Relaxed surfaces of HfWRe2N6 (Amm2)

Miller indices refer to the conventional cell with roughly a = 5.5 Å, b = 8.5 Å, c = 4.9 Å. A slab's termination, or an adsorbate's site, needn't be the most stable one. Unless it was free, the lattice is the bulk crystal's, which may come from another functional.

A (100) slab (6 Hf, 36 N, 12 Re and 6 W atoms), relaxed in r2SCAN:
60
Lattice="4.8988 0 0 0 8.4564 0 0 0 31.5377" pbc="T T F"
Hf 4.846 0 7.849
N 3.24 0 8.989
N 0.771 1.397 8.969
N 3.245 2.802 9.031
N 0.837 4.228 9.024
N 3.245 5.655 9.031
N 0.771 7.059 8.969
Re 1.624 2.828 10.221
W 4.086 4.228 10.223
Re 1.624 5.629 10.221
W 1.627 0 10.296
Re 4.032 1.448 10.29
Re 4.032 7.008 10.29
N 3.276 0 11.547
N 0.775 1.391 11.518
N 3.218 2.857 11.521
N 0.856 4.228 11.506
N 3.218 5.6 11.521
N 0.775 7.065 11.518
Hf 4.889 0 13.012
Hf 2.434 4.228 12.996
N 3.294 0 14.512
N 0.767 1.38 14.512
N 3.216 2.848 14.512
N 0.843 4.228 14.508
N 3.216 5.608 14.512
N 0.767 7.077 14.512
W 1.632 0 15.77
Re 4.051 1.428 15.77
Re 1.601 2.8 15.767
W 4.082 4.228 15.767
Re 1.601 5.656 15.767
Re 4.051 7.028 15.77
N 3.292 0 17.03
N 0.767 1.38 17.025
N 3.216 2.848 17.026
N 0.845 4.228 17.026
N 3.216 5.608 17.026
N 0.767 7.076 17.025
Hf 4.883 0 18.542
Hf 2.439 4.228 18.526
N 3.306 0 20.031
N 0.768 1.372 20.017
N 3.224 2.837 20.02
N 0.826 4.228 19.991
N 3.224 5.619 20.02
N 0.768 7.085 20.017
Re 1.583 2.78 21.247
W 4.077 4.228 21.241
Re 1.583 5.676 21.247
W 1.636 0 21.315
Re 4.074 1.401 21.317
Re 4.074 7.056 21.317
N 3.287 0 22.513
N 0.796 1.427 22.507
N 0.79 4.228 22.548
N 0.796 7.03 22.507
N 3.221 2.831 22.569
N 3.221 5.625 22.569
Hf 2.397 4.228 23.689

A (100) slab (3 Hf, 18 N, 6 Re and 3 W atoms), relaxed in r2SCAN with the first 10 atoms held:
30
Lattice="4.8864 0 0 -2.4308 4.2389 0 0 0 30.0431" pbc="T T F"
N 4.077 1.356 13.015
N 1.65 2.849 13.013
N -0.852 4.212 13.015
W 0.818 1.412 14.274
Re 3.265 2.79 14.274
Re 0.795 4.22 14.274
N 4.077 1.356 15.533
N 1.65 2.849 15.536
N -0.852 4.212 15.533
Hf 2.449 4.227 17.031
N 4.035 1.374 7.573
N 1.644 2.837 7.578
N -0.815 4.183 7.573
W 0.81 1.399 8.681
Re 3.262 2.788 8.744
Re 0.796 4.216 8.744
N 4.074 1.354 10.013
N 1.648 2.845 10.018
N -0.852 4.208 10.013
Hf 2.448 4.225 11.436
N 4.08 1.358 18.59
N 1.652 2.851 18.584
N -0.852 4.215 18.59
W 0.825 1.424 19.831
Re 3.268 2.785 19.841
Re 0.79 4.221 19.841
N 4.08 1.369 21.139
N 1.637 2.826 21.139
N -0.842 4.22 21.139
Hf 2.443 4.216 22.364

A (111) slab (4 Hf, 24 N, 8 Re and 4 W atoms), relaxed in r2SCAN with the first 16 atoms held:
40
Lattice="4.8864 0 0 2.4308 6.9539 0 0 0 28.0025" pbc="T T F"
N 4.106 1.234 11.603
Hf 2.449 6.163 11.785
N 1.647 4.143 11.957
Re 0.835 2.271 12.326
N 1.603 0.406 12.685
N 4.106 3.235 13.142
Re 3.251 1.398 13.46
N 6.533 6.516 13.782
N 1.603 2.402 14.221
W 0.843 0.526 14.594
N 4.106 5.604 14.964
Hf 4.904 3.579 15.145
N 4.102 1.559 15.317
Re 5.721 6.641 15.686
N 6.49 4.776 16.046
N 1.675 0.651 16.502
N 3.714 0.661 7.31
W 5.743 6.017 8.017
N 1.689 3.948 8.115
Hf 2.438 1.918 8.463
N 4.031 6.663 8.564
Re 3.277 4.929 9.038
N 4.036 3.003 9.283
N 6.504 5.922 9.807
Re 5.669 3.995 10.07
N 1.639 2.144 10.406
N 4.039 4.972 10.892
W 3.274 3.1 11.233
Re 3.241 5.773 16.818
N 4.074 3.925 17.09
N 6.495 6.756 17.604
W 5.692 4.86 17.958
N 1.654 2.882 18.164
Hf 2.509 0.889 18.546
N 4.066 5.889 18.724
Re 3.245 4.01 18.938
N 4.003 2.289 19.442
Re 5.731 2.833 19.895
N 6.53 4.733 19.875
N 1.685 1.445 20.509

A (110) slab (5 Hf, 30 N, 10 Re and 5 W atoms), relaxed in r2SCAN:
50
Lattice="4.8988 0 0 0 10.0945 0 0 0 26.35" pbc="T T F"
N 3.25 1.279 7.557
N 3.156 4.776 7.806
Re 3.87 3.181 8.172
N 0.811 9.882 8.252
W 1.624 1.555 8.653
N 0.726 3.325 8.696
Hf 2.539 6.544 8.74
N 3.247 8.511 8.943
Re 4.057 0.383 9.277
N 0.846 7.323 9.733
N 3.193 2.265 9.802
Re 1.603 9.252 10.025
N 0.761 1.015 10.424
N 3.261 6.182 10.567
W 4.106 8.071 10.821
Hf 4.888 2.948 10.913
N 3.223 9.882 11.127
N 0.792 4.951 11.35
Re 1.615 6.846 11.614
N 0.867 8.728 11.881
N 3.318 3.82 12.147
Re 4.08 5.699 12.378
N 3.24 7.592 12.636
N 0.794 2.664 12.913
W 1.656 4.516 13.175
Hf 2.45 9.563 13.175
N 0.794 6.367 13.437
N 3.24 1.439 13.714
Re 4.08 3.332 13.972
N 3.318 5.211 14.203
N 0.867 0.304 14.469
Re 1.615 2.186 14.736
N 0.792 4.08 15
N 3.223 9.244 15.223
Hf 4.888 6.083 15.437
W 4.106 0.96 15.529
N 3.261 2.849 15.783
N 0.761 8.016 15.926
Re 1.603 9.874 16.325
N 3.193 6.767 16.548
N 0.846 1.708 16.617
Re 4.057 8.648 17.073
N 3.247 0.52 17.407
Hf 2.539 2.487 17.61
N 0.726 5.706 17.654
W 1.624 7.476 17.697
N 0.811 9.244 18.098
Re 3.87 5.85 18.178
N 3.156 4.255 18.544
N 3.25 7.752 18.793

A (211) slab (5 Hf, 30 N, 10 Re and 5 W atoms), relaxed in r2SCAN with the first 18 atoms held:
50
Lattice="4.8864 0 0 -0.0248 10.1125 0 0 0 26.3543" pbc="T T F"
N 4.081 6.361 11.181
N 1.65 1.432 11.376
W 0.818 3.324 11.651
N 1.578 5.217 11.922
N 4.034 0.29 12.121
Re 3.265 2.169 12.402
N 4.077 4.057 12.676
N 1.622 9.243 12.875
Re 0.795 0.969 13.182
Hf -0.007 6.02 13.186
N 1.65 2.807 13.492
N 4.081 7.99 13.687
W 3.249 9.883 13.962
N 4.034 1.663 14.233
N 1.578 6.849 14.432
Re 0.81 8.728 14.713
N 1.647 0.504 14.987
N 4.077 5.69 15.186
N 4.14 7.837 7.562
N 4.229 1.202 7.831
Re 3.507 9.689 8.162
N 1.612 6.339 8.279
Re 0.855 8.135 8.695
Hf 4.799 2.997 8.767
N 1.761 9.902 8.813
N 4.07 4.977 8.975
W 3.27 6.941 9.277
N 1.584 3.807 9.765
N 4.146 8.881 9.807
Re 0.824 5.731 10.061
N 1.685 7.582 10.445
N 4.057 2.659 10.587
Re 3.221 4.537 10.851
Hf 2.429 9.542 10.91
Hf 2.449 2.491 15.478
Re 3.217 7.511 15.507
N 4.059 9.384 15.774
N 1.704 4.451 15.913
W 0.836 6.314 16.299
N 4.16 3.13 16.571
N 1.586 8.249 16.583
Re 3.28 5.081 17.064
N 4.071 7.054 17.373
N 1.782 2.171 17.631
Hf 4.787 9.047 17.612
Re 0.854 3.913 17.663
N 1.642 5.68 18.081
W 3.559 2.334 18.26
N 4.245 0.652 18.559
N 4.124 4.223 18.809

A (131) slab (10 Hf, 60 N, 20 Re and 10 W atoms), relaxed in r2SCAN with the first 34 atoms held:
100
Lattice="7.3747 0 0 2.3877 13.8633 0 0 0 26.2272" pbc="T T F"
Hf 7.384 5.166 11.125
Hf 4.89 12.098 11.125
N 2.492 1.748 12.015
N 4.071 3.995 12.026
N 5.746 6.333 11.967
N 7.373 8.68 12.015
N 8.952 10.927 12.026
N 3.252 13.265 11.967
Re 6.744 0.437 12.964
W 0.976 2.741 12.992
Re 2.624 5.08 12.992
Re 4.251 7.369 12.964
W 5.858 9.672 12.992
Re 7.505 12.012 12.992
N 4.73 0.172 13.228
N 6.305 2.422 13.237
N 7.984 4.757 13.181
N 2.236 7.104 13.228
N 3.812 9.353 13.237
N 5.49 11.689 13.181
Hf 4.13 2.265 13.358
Hf 1.636 9.196 13.358
N 2.492 3.431 14.201
N 4.119 5.778 14.248
N 7.373 10.363 14.201
N 9 12.71 14.248
N 0.817 1.093 14.26
N 5.698 8.025 14.26
Re 6.744 2.179 15.225
Re 0.997 4.467 15.197
W 2.603 6.771 15.225
Re 4.251 9.11 15.225
Re 5.878 11.399 15.197
W 7.485 13.702 15.225
N 4.574 13.81 7.198
N 4.523 2.201 7.529
N 2.036 9.053 7.515
W 2.733 1.606 8.502
Re 4.331 3.859 8.531
Re 5.831 6.225 8.528
W 7.618 8.56 8.542
Re 3.455 13.295 8.47
Re 9.129 10.736 8.564
N 2.365 3.53 8.703
N 3.83 5.97 8.666
N 5.477 8.233 8.678
N 7.189 10.499 8.749
N 8.751 12.88 8.662
N 0.555 1.389 8.755
Hf 3.344 8.042 8.935
Hf 5.851 1.057 8.96
N 5.771 4.617 9.708
N 7.353 6.882 9.708
N 3.28 11.584 9.683
N 2.49 0.023 9.801
N 4.146 2.26 9.856
N 1.651 9.189 9.893
Re 2.638 3.322 10.747
Re 5.894 7.993 10.748
W 9.125 12.561 10.732
Re 1 1.078 10.768
W 4.218 5.627 10.75
Re 7.51 10.262 10.759
N 3.882 7.644 10.947
N 6.363 0.707 10.955
N 0.607 3.086 10.988
N 2.187 5.319 10.992
N 5.49 10.009 10.992
N 7.068 12.246 10.999
N 4.724 1.848 15.397
N 6.378 4.176 15.499
N 7.947 6.462 15.476
N 2.171 8.815 15.452
N 3.887 11.147 15.538
Hf 3.26 13.253 15.504
N 5.431 13.405 15.451
Hf 5.795 6.241 15.617
N 6.638 0.509 16.423
N 2.459 5.151 16.437
N 4.138 7.435 16.393
N 0.853 2.864 16.483
N 5.736 9.803 16.522
N 7.259 12.079 16.532
Hf 7.995 9.893 16.663
Re 5.783 13.24 17.435
Re 5.197 1.615 17.456
W 6.722 3.921 17.534
Re 8.388 6.182 17.466
Re 2.878 8.448 17.53
W 4.274 10.806 17.541
N 4.673 3.624 17.589
N 6.41 5.891 17.574
N 2.329 10.532 17.566
Hf 2.617 3.383 17.65
N 3.239 1.218 17.906
N 8.275 8.126 17.858
N 1.082 4.578 18.577
N 6.341 2.12 18.68
N 4.019 9.023 18.719
N 5.164 12.056 18.697

A (231) slab (6 Hf, 36 N, 12 Re and 6 W atoms), relaxed in r2SCAN with the first 20 atoms held:
60
Lattice="7.3665 0 0 0.0165 8.4779 0 0 0 24.7559" pbc="T T F"
Hf 4.13 0.004 11.157
N 1.958 0.019 11.35
N 1.929 2.875 11.389
N 1.929 5.621 11.399
N 5.827 4.258 11.508
N 5.799 7.113 11.546
N 5.778 1.382 11.553
Re 7.289 0.009 11.748
W 7.274 2.818 11.771
Re 7.28 5.679 11.771
Hf 2.517 4.239 12.985
N 0.3 1.378 13.227
N 0.345 4.254 13.178
N 0.317 7.11 13.217
N 4.198 0.015 13.336
N 4.17 2.87 13.375
N 4.165 5.616 13.382
Re 5.651 1.436 13.599
Re 5.677 4.244 13.576
W 5.662 7.052 13.599
N 4.918 0.033 7.381
N 4.957 5.57 7.612
Hf 0.184 0.037 7.708
N 5.102 2.919 7.721
N 1.754 1.37 7.79
N 2.164 4.262 7.758
N 1.716 7.124 7.805
W 3.388 2.758 8.181
Re 3.343 5.761 8.2
Re 3.367 8.466 8.158
Hf 5.783 4.223 9.244
N 3.574 1.394 9.641
N 3.668 4.257 9.61
N 3.587 7.105 9.647
N 0.038 0.026 9.678
N 0.068 2.884 9.684
N 0.055 5.621 9.69
Re 1.526 1.461 9.942
Re 1.588 4.25 9.902
W 1.525 7.044 9.957
Hf 0.862 0.011 14.713
N 6.091 0.008 15.057
N 6.062 2.867 15.055
N 2.566 4.244 15.14
N 6.056 5.61 15.066
N 2.471 1.367 15.15
N 2.46 7.096 15.209
W 4.021 2.792 15.439
Re 4.019 5.672 15.443
Re 4.009 8.472 15.449
Hf 6.62 4.226 16.596
N 4.224 1.392 16.898
N 4.458 4.237 16.908
N 4.233 7.038 16.922
Re 2.343 4.213 17.06
Re 2.255 1.398 17.151
N 0.911 2.858 17.202
N 0.912 5.565 17.192
W 2.3 7.029 17.207
N 2.035 0.06 18.393

A (120) slab (4 Hf, 24 N, 8 Re and 4 W atoms), relaxed in r2SCAN with the first 16 atoms held:
40
Lattice="4.8988 0 0 -2.4494 6.9474 0 0 0 27.9802" pbc="T T F"
N 3.217 3.828 11.581
Hf 2.436 1.801 11.765
N 0.768 6.721 11.948
Re 1.601 4.856 12.31
N 0.843 2.987 12.674
N -1.682 5.827 13.114
W -0.818 3.988 13.442
N 3.217 2.149 13.77
N 0.843 4.989 14.21
Re 1.601 3.119 14.575
N 0.768 1.255 14.936
Hf 2.436 6.175 15.119
N 3.217 4.147 15.303
Re 4.051 2.283 15.664
N 3.292 0.413 16.029
N 0.768 3.253 16.469
N 3.733 3.161 7.209
Re 4.102 1.647 8.059
N 0.729 6.548 8.138
Hf -0.015 4.52 8.451
N 0.84 2.341 8.636
Re 1.565 0.559 9.015
N -1.632 5.564 9.258
N 3.237 1.531 9.805
W 1.64 6.573 10.072
N 0.771 4.724 10.398
N 0.839 0.6 10.891
Re -0.851 5.682 11.214
W 1.637 1.427 16.794
N -1.647 6.523 17.087
N 3.287 2.39 17.584
Re 4.078 0.499 17.933
N 0.847 5.481 18.19
Hf -0.037 3.532 18.553
N 0.785 1.523 18.689
Re -0.801 6.626 18.916
N -1.526 4.909 19.424
N 3.228 0.4 19.831
W 1.64 5.466 19.955
N 0.817 3.971 20.431

A (101) slab (6 Hf, 36 N, 12 Re and 6 W atoms), relaxed in r2SCAN with the first 20 atoms held:
60
Lattice="7.3747 0 0 0 8.4564 0 0 0 24.7783" pbc="T T F"
Re 3.49 1.427 11.162
W 3.47 4.228 11.185
Re 3.49 7.029 11.162
N 4.937 0 11.433
N 4.985 2.849 11.375
N 4.985 5.608 11.375
N 1.476 1.38 11.533
N 1.476 7.077 11.533
N 1.424 4.228 11.588
Hf 6.623 4.228 11.786
W 1.843 0 13.016
Re 1.863 2.801 12.993
Re 1.863 5.655 12.993
N 3.358 1.38 13.206
N 3.358 7.077 13.206
N 3.31 4.228 13.264
N 7.172 0 13.418
N 7.223 2.849 13.364
N 7.223 5.608 13.364
Hf 4.996 0 13.617
N 0.867 2.89 7.557
N 0.867 5.566 7.557
Re 6.868 1.39 7.714
W 6.849 4.228 7.656
Re 6.868 7.066 7.714
N 0.842 0 7.802
N 4.72 4.228 7.817
N 4.895 1.411 7.854
N 4.895 7.046 7.854
Hf 2.545 4.228 8.169
W 5.091 0 9.316
Re 5.128 2.795 9.312
Re 5.128 5.662 9.312
N 6.646 1.393 9.628
N 6.596 4.228 9.596
N 6.646 7.063 9.628
N 3.06 0 9.743
N 3.093 2.848 9.686
N 3.093 5.608 9.686
Hf 0.933 0 9.991
Re 0.237 1.435 14.823
Re 0.237 7.021 14.823
W 0.187 4.228 14.864
N 1.707 0 15.085
N 5.553 1.364 15.116
N 1.72 2.856 15.077
N 1.72 5.6 15.077
N 5.553 7.092 15.116
N 5.473 4.228 15.156
Hf 3.358 4.228 15.506
W 5.688 0 16.625
Re 5.788 2.719 16.568
Re 5.788 5.738 16.568
N 0.018 1.363 16.964
N 6.951 4.228 17.02
N 0.018 7.093 16.964
Hf 1.618 0 17.062
N 4.158 2.921 17.119
N 4.158 5.535 17.119
N 4.001 0 17.3

A (102) slab (5 Hf, 30 N, 10 Re and 5 W atoms), relaxed in r2SCAN with the first 15 atoms held:
50
Lattice="7.3665 0 0 2.5128 6.9247 0 0 0 26.1245" pbc="T T F"
W 9.77 6.848 10.972
N 4.153 1.226 11.909
N 2.57 3.486 11.909
N 8.274 5.8 11.977
Hf 6.626 4.644 12.826
N 6.038 2.547 12.932
N 4.454 4.807 12.932
N 0.283 0.199 13.001
Re 5.634 0.529 13.182
W 4.016 2.815 13.21
Re 2.419 5.116 13.182
N 8.278 4.118 14.148
N 6.695 6.377 14.148
N 2.52 1.766 14.215
Hf 0.872 0.611 15.064
N 9.859 6.91 7.605
N 7.576 3.643 8.29
N 6.009 5.879 8.29
Hf 8.28 5.804 8.488
N 1.917 1.344 8.57
Re 7.33 1.671 8.729
Re 4.071 6.321 8.729
W 5.755 4.034 8.817
N 5.785 0.616 9.674
N 4.197 2.942 9.667
N 2.553 5.227 9.674
Hf 2.512 1.761 10.564
N 7.696 1.92 10.695
N 6.065 4.251 10.745
N 4.43 6.58 10.695
Re 5.662 2.217 10.931
Re 4.015 4.566 10.931
N 6.054 0.748 15.196
N 2.768 5.436 15.196
N 4.398 3.083 15.283
Re 4.043 1.079 15.417
Re 2.393 3.433 15.417
W 8.105 5.681 15.493
N 2.483 0.064 16.316
N 0.907 2.312 16.316
N 6.531 4.578 16.416
Hf 4.985 3.494 17.412
N 4.368 1.389 17.5
W 2.363 1.656 17.547
N 2.795 3.633 17.5
Re 8.019 3.773 17.638
N 8.252 5.784 17.606
Re 6.282 6.251 17.638
N 6.819 3.102 18.703
N 5.242 5.352 18.703

A (031) slab (5 Hf, 30 N, 10 Re and 5 W atoms), relaxed in r2SCAN with the first 20 atoms held:
50
Lattice="5.5126 0 0 0 8.4779 0 0 0 27.2275" pbc="T T F"
Re 2.756 4.227 11.539
Re 2.756 1.418 11.57
W 2.756 7.035 11.57
N 1.497 8.472 12.335
N 4.015 8.472 12.335
N 1.497 2.85 12.386
N 4.015 2.85 12.386
N 1.495 5.596 12.398
N 4.018 5.596 12.398
Hf 0 4.215 13.192
W 2.756 2.789 14.013
Re 2.756 5.65 14.013
Re 2.756 8.458 13.982
N 1.495 1.35 14.841
N 4.018 1.35 14.841
N 1.497 4.226 14.778
N 4.015 4.226 14.778
N 1.497 7.082 14.83
N 4.015 7.082 14.83
Hf 0 8.447 15.636
N 1.461 2.795 7.569
N 1.611 5.718 7.564
Hf 0.278 4.273 8.28
W 2.558 2.659 9.018
Re 2.596 5.811 9.043
Re 2.618 8.469 9.214
N 3.886 4.239 9.258
N 3.987 1.341 9.823
N 3.987 7.106 9.838
N 1.471 4.238 9.9
N 1.401 1.381 10.038
N 1.403 7.104 10.014
Hf 5.445 8.471 10.777
Re 2.752 4.204 16.414
Re 2.754 1.403 16.464
W 2.76 7.019 16.462
N 4.022 8.458 17.244
N 1.504 2.818 17.293
N 3.976 2.814 17.295
N 1.513 5.605 17.273
N 4.015 5.6 17.265
N 1.504 8.463 17.252
Hf 5.506 4.216 18.009
Re 2.805 5.62 18.904
Re 2.756 8.46 18.871
W 2.695 2.865 18.965
N 4.034 4.187 19.534
N 1.478 4.282 19.533
N 3.433 7.072 19.885
N 2.152 1.303 19.954
